Relaxed surfaces of SnLi2S3 (C2/m)

Miller indices refer to the conventional cell with roughly a = 6.4 Å, b = 11.0 Å, c = 6.4 Å, beta = 109.3°. A slab's termination, or an adsorbate's site, needn't be the most stable one. Unless it was free, the lattice is the bulk crystal's, which may come from another functional.

A (10-1) slab (16 Li, 24 S and 8 Sn atoms), relaxed in r2SCAN+rVV10 with the first 24 atoms held:
48
Lattice="7.4427 0 0 0 11.0701 0 0 0 22.2769" pbc="T T F"
Li 1.833 0 9.829
Li 5.555 0 9.829
S 7.441 1.922 9.76
Li 5.555 3.642 9.829
Sn 1.833 3.693 9.829
S 3.602 5.535 9.767
Sn 1.833 7.378 9.829
Li 5.555 7.429 9.829
S 7.441 9.148 9.76
S 3.668 1.922 9.897
S 0.064 5.535 9.89
S 3.668 9.148 9.897
S 5.436 0 12.387
Sn 3.667 1.842 12.448
Li 7.388 1.893 12.448
S 1.832 3.613 12.38
Li 3.667 5.535 12.448
Li 7.388 5.535 12.448
S 1.832 7.457 12.38
Sn 3.667 9.228 12.448
Li 7.388 9.177 12.448
S 1.898 0 12.51
S 5.501 3.613 12.517
S 5.501 7.457 12.517
S 1.385 0 6.662
S 5.704 3.602 6.871
S 5.704 7.468 6.871
Li 3.863 2.053 7.247
Li 3.863 9.017 7.247
S 5.491 0 7.333
Sn 7.288 1.858 7.307
S 1.858 3.545 7.283
Li 3.684 5.535 7.266
Li 7.322 5.535 7.262
S 1.858 7.525 7.283
Sn 7.288 9.212 7.307
S 0.009 5.535 14.944
Li 1.815 0 15.011
Li 5.62 0 15.015
S 3.642 1.99 14.994
Li 1.636 3.482 15.03
Sn 5.655 3.677 14.969
Sn 5.655 7.393 14.969
Li 1.636 7.588 15.03
S 3.642 9.08 14.994
S 7.239 1.933 15.406
S 7.239 9.137 15.406
S 4.114 5.535 15.614

A (131) slab (16 Li, 24 S and 8 Sn atoms), relaxed in r2SCAN+rVV10 with the first 24 atoms held:
48
Lattice="8.3046 0 0 3.3801 9.9201 0 0 0 22.2851" pbc="T T F"
Sn 4.505 1.212 9.834
S 5.364 3.615 9.76
Li 2.866 4.518 9.832
Li 6.229 6.161 9.798
S 3.668 7.077 9.767
Sn 9.53 7.825 9.831
S 7.132 8.694 9.795
Li 4.556 9.478 9.832
S 6.903 0.343 9.87
S 2.063 1.96 9.897
Li 7.806 2.876 9.867
S 8.671 5.422 9.905
Li 7.053 0.385 12.418
S 4.492 1.302 12.388
S 7.956 2.918 12.416
S 9.568 7.76 12.38
Sn 2.049 2.049 12.451
Li 5.379 3.703 12.453
S 2.802 4.488 12.49
Sn 8.709 5.357 12.454
S 6.267 6.104 12.518
Li 3.705 7.021 12.487
Li 7.069 8.663 12.453
S 4.57 9.567 12.525
S 3.191 4.673 6.746
S 4.508 9.313 6.863
S 7.725 2.941 6.967
Li 7.122 0.443 7.262
S 4.409 1.341 7.278
Li 1.881 1.794 7.28
Sn 5.457 3.719 7.314
Li 8.614 5.27 7.254
S 6.171 6.168 7.256
Sn 3.775 7.057 7.315
S 9.581 7.662 7.279
Li 6.901 8.717 7.266
Li 4.674 1.467 15.005
S 2.146 1.92 15.007
Li 7.738 2.818 15.023
Li 3.034 4.465 15.019
S 8.658 5.519 15.006
Sn 6.16 6.124 14.97
S 3.764 7.014 15.029
Li 9.625 7.911 15.031
Sn 4.478 9.463 14.971
S 7.134 0.32 15.318
S 5.426 3.868 15.422
S 6.743 8.508 15.539

A (001) slab (16 Li, 24 S and 8 Sn atoms), relaxed in r2SCAN+rVV10 with the first 18 atoms held:
48
Lattice="6.3923 0 0 0.0059 11.0752 0 0 0 26.476" pbc="T T F"
S 2.709 0.848 11.653
S 5.773 2.771 11.653
S 2.717 4.703 11.674
S 5.909 6.385 11.653
S 2.58 8.308 11.653
S 5.916 10.241 11.674
Li 0.532 0.921 13.238
Li 3.771 2.743 13.238
Li 0.492 4.637 13.238
Li 3.731 6.459 13.238
Li 0.578 8.281 13.238
Li 3.691 10.175 13.238
S 4.747 0.995 14.823
S 1.547 2.677 14.802
S 4.883 4.61 14.823
S 1.554 6.533 14.823
S 4.746 8.215 14.802
S 1.69 10.147 14.823
Li 5.968 2.723 7.712
Li 2.773 8.327 7.747
Li 5.778 6.549 7.782
S 0.45 0.82 8.715
S 3.799 2.774 8.714
S 0.477 4.692 8.694
S 3.647 6.346 8.668
S 0.623 8.276 8.704
S 3.648 10.209 8.738
Sn 4.788 0.919 10.144
Li 1.609 2.703 10.174
Sn 4.787 4.567 10.186
Sn 1.603 6.466 10.221
Li 4.767 8.369 10.248
Sn 1.603 10.199 10.185
Li 2.662 4.592 16.198
Sn 2.645 0.888 16.296
Sn 5.878 2.727 16.285
Sn 5.874 6.491 16.286
Sn 2.653 8.335 16.303
Li 5.856 10.129 16.313
S 0.563 0.952 17.735
S 3.637 10.133 17.741
S 3.772 2.659 17.801
S 0.442 4.566 17.785
S 3.815 6.565 17.811
S 0.591 8.177 17.754
Li 1.633 2.769 18.735
Li 4.673 4.599 18.693
Li 4.912 8.495 18.777

A (111) slab (12 Li, 18 S and 6 Sn atoms), relaxed in r2SCAN+rVV10:
36
Lattice="6.3923 0 0 2.1286 9.5737 0 0 0 23.6875" pbc="T T F"
S 1.86 0.395 6.853
S 5.651 5.763 7.061
Li 0.989 2.601 7.327
Sn 5.071 8.043 7.653
S 2.672 3.997 8.339
Li 3.746 1.455 8.401
Li 1.51 6.471 8.494
S 7.086 8.852 8.557
Li 0.707 0.24 9.202
S 5.931 2.692 9.302
Sn 4.792 4.97 9.361
S 3.726 7.314 9.566
Sn 1.619 3.559 10.621
S 2.539 1.195 10.723
S 6.846 5.811 10.665
Li 5.995 8.373 10.752
S 3.73 4.516 11.635
Li 4.793 2.134 11.844
Li 2.661 6.921 11.844
S 7.985 9.327 12.053
Li 5.719 5.47 12.935
S 7.046 3.074 12.965
S 4.868 8.031 13.023
Sn 1.574 0.71 13.066
S 1.596 6.528 14.122
Sn 6.922 8.872 14.326
S 3.655 1.577 14.385
Li 2.486 4.029 14.485
S 4.628 4.991 15.131
Li 3.811 7.371 15.193
S 0.521 0.272 15.349
Li 5.839 2.814 15.287
Sn 6.643 5.799 16.034
Li 2.205 1.668 16.36
S 6.063 8.079 16.627
S 1.333 3.873 16.834
